Relaxed crystal structures

AsSeI (P21/m), relaxed in PBE:
{"group": "P2_1/m", "cell": {"a": 6.924, "b": 3.963, "c": 7.628, "beta": 93.33}, "sites": [["As", "2e", 0.2183, 0.25, 0.4952], ["Se", "2e", 0.9072, 0.25, 0.3098], ["I", "2e", 0.6132, 0.25, 0.7514]]}

AlSeI (Pmn21), relaxed in PBE:
{"group": "Pmn2_1", "cell": {"a": 3.973, "b": 9.787, "c": 5.619}, "sites": [["Al", "2a", 0, 0.1051, 0], ["Se", "2a", 0, 0.8955, 0.7643], ["I", "2a", 0, 0.3294, 0.7899]]}

CsAlSeI2 (Pnma), relaxed in PBE:
{"group": "Pnma", "cell": {"a": 6.771, "b": 8.232, "c": 16.273}, "sites": [["Cs", "4c", 0.26, 0.75, 0.6105], ["Al", "4c", 0.6391, 0.25, 0.6926], ["Se", "4c", 0.7876, 0.25, 0.8239], ["I", "8d", 0.7555, -0.0006, 0.6041]]}

CsAlSeI2 (Immm), relaxed in PBE:
{"group": "Immm", "cell": {"a": 10.821, "b": 10.631, "c": 8.113}, "sites": [["Cs", "4h", 0, 0.2434, 0.5], ["Al", "4e", 0.1338, 0, 0], ["Se", "4g", 0, 0.1775, 0], ["I", "8m", 0.2832, 0, 0.2524]]}

Sr2SeI2 (P-3m1), relaxed in PBE:
{"group": "P-3m1", "cell": {"a": 4.615, "c": 11.649}, "sites": [["Se", "1a", 0, 0, 0], ["Sr", "2d", "1/3", "2/3", 0.152], ["I", "2d", "2/3", "1/3", 0.3153]]}

Sr2SeIBr (P21/m), relaxed in PBE:
{"group": "P2_1/m", "cell": {"a": 7.908, "b": 4.57, "c": 11.444, "beta": 93.1}, "sites": [["Se", "2e", 0.751, 0.25, -0.0013], ["Sr", "2e", 0.4319, 0.25, 0.1573], ["Sr", "2e", 0.9259, 0.75, 0.1555], ["I", "2e", 0.1082, 0.25, 0.325], ["Br", "2e", 0.6064, 0.75, 0.2938]]}

Ba2SeIBr (P21/m), relaxed in PBE:
{"group": "P2_1/m", "cell": {"a": 8.438, "b": 4.872, "c": 11.408, "beta": 92.07}, "sites": [["Se", "2e", 0.7515, 0.25, -0.001], ["Ba", "2e", 0.4274, 0.25, 0.1647], ["Ba", "2e", 0.922, 0.75, 0.1633], ["I", "2e", 0.0999, 0.25, 0.3356], ["Br", "2e", 0.5978, 0.75, 0.3019]]}

LiSrSeI (P63mc), relaxed in PBE:
{"group": "P6_3mc", "cell": {"a": 4.431, "c": 15.288}, "sites": [["I", "2a", 0, 0, 0], ["Li", "2a", 0, 0, 0.1863], ["Se", "2b", "1/3", "2/3", 0.2498], ["Sr", "2b", "1/3", "2/3", 0.8608]]}
